Relaxed structures from a DFT study of CH3NCH2 adsorbed on Ni/Si-terminated NiSi(010) (axes b < a < c)

They can include metastable forms and reference structures, such as a clean host or a free molecule. Learned potentials proposed many of the starting structures, and made any amorphous part.

A slab (C2H5NNi40Si40), relaxed in rev-vdW-DF2 with the first 32 atoms held:
88
Lattice="11.2008 0 0 -5.6004 10.3126 0 0 0 22.5" pbc="T T F"
Ni 1.742 0.04 6
Ni 7.342 0.04 6
Si -0.473 0.931 6
Si 5.128 0.931 6
Ni 1.058 2.618 6
Ni 6.659 2.618 6
Si 3.273 3.509 6
Si 8.873 3.509 6
Ni 1.742 5.196 6
Ni 7.343 5.196 6
Si -0.473 6.087 6
Si 5.128 6.087 6
Ni 1.058 7.774 6
Ni 6.659 7.774 6
Si -2.328 8.666 6
Si 3.273 8.666 6
Si 2.328 1.647 7.682
Si 7.928 1.647 7.682
Ni -1.058 2.538 7.682
Ni 4.542 2.538 7.682
Si 0.473 4.225 7.682
Si 6.073 4.225 7.682
Ni -1.742 5.117 7.682
Ni 3.858 5.117 7.682
Si -3.273 6.803 7.682
Si 2.328 6.803 7.682
Ni -1.058 7.695 7.682
Ni 4.542 7.695 7.682
Si 0.473 9.382 7.682
Si 6.073 9.382 7.682
Ni -1.742 10.273 7.682
Ni 3.858 10.273 7.682
Si -0.452 0.941 9.345
Si 5.133 0.92 9.349
Ni 6.648 2.629 9.338
Si 3.271 3.528 9.344
Si 8.844 3.522 9.329
Si -0.474 6.103 9.338
Ni 1.055 7.777 9.335
Ni 6.645 7.781 9.342
Si 3.26 8.672 9.345
Ni 1.753 0.056 9.369
Ni 7.335 0.051 9.396
Ni 1.071 2.637 9.39
Ni 1.751 5.204 9.361
Ni 7.332 5.208 9.364
Si 5.126 6.064 9.371
Si -2.341 8.68 9.352
Si 7.946 1.702 11.041
Ni 4.547 2.527 10.981
Ni -1.085 2.564 10.98
Si 0.42 4.273 11.007
Ni -1.753 5.146 11.001
Si -3.296 6.813 11.037
Si 2.351 6.775 11.029
Ni -1.102 7.689 11.024
Ni 4.53 7.68 11
Si 0.446 9.318 11.02
Si 6.047 9.366 11.018
Ni 3.873 10.287 11.006
Si 2.376 1.659 11.065
Si 6.097 4.189 11.08
Ni 3.901 5.087 11.112
Ni -1.714 10.282 11.084
Ni 7.365 0.044 12.45
Ni 1.718 0.07 12.546
Ni 1.016 2.688 12.483
Si -0.389 0.933 12.612
Si 5.287 0.968 12.615
Ni 1.706 5.224 12.56
Ni 7.353 5.259 12.604
Ni 1.066 7.772 12.562
Ni 6.641 7.825 12.589
Si 3.201 8.621 12.642
Ni 6.749 2.68 12.689
Si 3.188 3.473 12.706
Si 8.849 3.538 12.668
Si -0.433 6.057 12.696
Si 5.213 6.093 12.684
Si -2.433 8.643 12.672
N 5.21 1.977 14.102
C 4.076 2.889 14.318
H 3.31 2.392 14.946
H 4.426 3.779 14.872
H 6.595 0.775 15.152
C 5.776 1.477 15.366
H 5.003 0.96 15.961
H 6.173 2.32 15.953

A slab (C2H5NNi40Si40), relaxed in rev-vdW-DF2 with the first 32 atoms held:
88
Lattice="11.2008 0 0 -5.6004 10.3126 0 0 0 22.5" pbc="T T F"
Ni 1.742 0.04 6
Ni 7.342 0.04 6
Si -0.473 0.931 6
Si 5.128 0.931 6
Ni 1.058 2.618 6
Ni 6.659 2.618 6
Si 3.273 3.509 6
Si 8.873 3.509 6
Ni 1.742 5.196 6
Ni 7.343 5.196 6
Si -0.473 6.087 6
Si 5.128 6.087 6
Ni 1.058 7.774 6
Ni 6.659 7.774 6
Si -2.328 8.666 6
Si 3.273 8.666 6
Si 2.328 1.647 7.682
Si 7.928 1.647 7.682
Ni -1.058 2.538 7.682
Ni 4.542 2.538 7.682
Si 0.473 4.225 7.682
Si 6.073 4.225 7.682
Ni -1.742 5.117 7.682
Ni 3.858 5.117 7.682
Si -3.273 6.803 7.682
Si 2.328 6.803 7.682
Ni -1.058 7.695 7.682
Ni 4.542 7.695 7.682
Si 0.473 9.382 7.682
Si 6.073 9.382 7.682
Ni -1.742 10.273 7.682
Ni 3.858 10.273 7.682
Si -0.452 0.941 9.345
Si 5.133 0.92 9.35
Ni 6.649 2.629 9.338
Si 3.271 3.528 9.344
Si 8.844 3.522 9.329
Si -0.474 6.103 9.338
Ni 1.056 7.777 9.335
Ni 6.645 7.781 9.342
Si 3.26 8.673 9.345
Ni 1.753 0.057 9.369
Ni 7.335 0.051 9.396
Ni 1.071 2.637 9.39
Ni 1.752 5.205 9.361
Ni 7.332 5.208 9.364
Si 5.126 6.065 9.371
Si -2.341 8.68 9.352
Si 7.946 1.702 11.041
Ni 4.547 2.527 10.981
Ni -1.085 2.565 10.98
Si 0.419 4.273 11.007
Ni -1.753 5.146 11
Si -3.296 6.814 11.037
Si 2.352 6.776 11.028
Ni -1.103 7.689 11.024
Ni 4.53 7.681 11
Si 0.447 9.319 11.02
Si 6.048 9.366 11.018
Ni 3.873 10.286 11.007
Si 2.377 1.659 11.065
Si 6.097 4.189 11.08
Ni 3.901 5.088 11.111
Ni -1.714 10.282 11.084
Ni 7.365 0.045 12.451
Ni 1.718 0.07 12.546
Ni 1.016 2.689 12.483
Si -0.389 0.934 12.611
Si 5.287 0.969 12.617
Ni 1.706 5.225 12.56
Ni 7.353 5.26 12.604
Ni 1.066 7.772 12.562
Ni 6.641 7.826 12.589
Si 3.201 8.621 12.642
Ni 6.749 2.681 12.688
Si 3.188 3.474 12.706
Si 8.85 3.539 12.668
Si -0.433 6.057 12.696
Si 5.213 6.094 12.684
Si -2.433 8.643 12.672
N 5.21 1.98 14.102
C 4.078 2.894 14.317
H 3.313 2.401 14.95
H 4.431 3.787 14.867
H 6.601 0.788 15.156
C 5.778 1.486 15.368
H 5.007 0.965 15.962
H 6.168 2.332 15.955

A slab (C2H5NNi40Si40), relaxed in rev-vdW-DF2 with the first 32 atoms held:
88
Lattice="11.2008 0 0 -5.6004 10.3126 0 0 0 22.5" pbc="T T F"
Ni 1.742 0.04 6
Ni 7.342 0.04 6
Si -0.473 0.931 6
Si 5.128 0.931 6
Ni 1.058 2.618 6
Ni 6.659 2.618 6
Si 3.273 3.509 6
Si 8.873 3.509 6
Ni 1.742 5.196 6
Ni 7.343 5.196 6
Si -0.473 6.087 6
Si 5.128 6.087 6
Ni 1.058 7.774 6
Ni 6.659 7.774 6
Si -2.328 8.666 6
Si 3.273 8.666 6
Si 2.328 1.647 7.682
Si 7.928 1.647 7.682
Ni -1.058 2.538 7.682
Ni 4.542 2.538 7.682
Si 0.473 4.225 7.682
Si 6.073 4.225 7.682
Ni -1.742 5.117 7.682
Ni 3.858 5.117 7.682
Si -3.273 6.803 7.682
Si 2.328 6.803 7.682
Ni -1.058 7.695 7.682
Ni 4.542 7.695 7.682
Si 0.473 9.382 7.682
Si 6.073 9.382 7.682
Ni -1.742 10.273 7.682
Ni 3.858 10.273 7.682
Ni 1.761 0.042 9.34
Si 5.142 0.927 9.35
Si 3.24 3.502 9.333
Si 5.171 6.103 9.31
Ni 6.68 7.798 9.346
Si 3.249 8.69 9.319
Ni 7.341 0.056 9.358
Si -0.466 0.947 9.357
Ni 1.046 2.632 9.373
Ni 6.674 2.624 9.391
Si 8.878 3.506 9.362
Ni 1.718 5.204 9.38
Ni 7.361 5.202 9.352
Si -0.486 6.098 9.366
Ni 1.035 7.787 9.36
Si -2.302 8.659 9.377
Ni 3.867 5.133 10.918
Ni 4.536 7.72 10.936
Si 2.358 1.618 11.022
Ni 4.53 2.525 10.996
Si 6.008 4.244 10.99
Si -3.265 6.803 11.043
Si 2.37 6.841 10.987
Si 0.463 9.354 11.046
Si 6.072 9.394 11.014
Ni -1.715 10.261 11.038
Ni 3.885 10.269 11.02
Si 7.967 1.638 11.076
Ni -1.089 2.547 11.077
Si 0.431 4.23 11.074
Ni -1.738 5.117 11.05
Ni -1.084 7.673 11.129
Ni 1.103 2.639 12.536
Ni 6.65 2.694 12.511
Ni 1.82 5.261 12.486
Ni 7.194 5.277 12.522
Ni 6.603 7.805 12.547
Ni 7.364 0.033 12.567
Ni 1.738 0.066 12.58
Si -0.371 0.917 12.639
Si 5.249 0.919 12.637
Si 3.22 3.504 12.624
Ni 1.096 7.777 12.561
Si 8.762 3.614 12.728
Si 5.051 6.116 12.658
Si -2.451 8.642 12.695
Si 3.244 8.592 12.684
Si -0.389 6.025 12.753
N -1.05 5.458 14.265
C -1.588 4.105 14.4
H -0.802 3.375 14.69
H 8.842 4.088 15.194
H -0.209 7.066 15.336
C -0.616 6.06 15.522
H 0.168 5.455 16.015
H -1.47 6.155 16.213
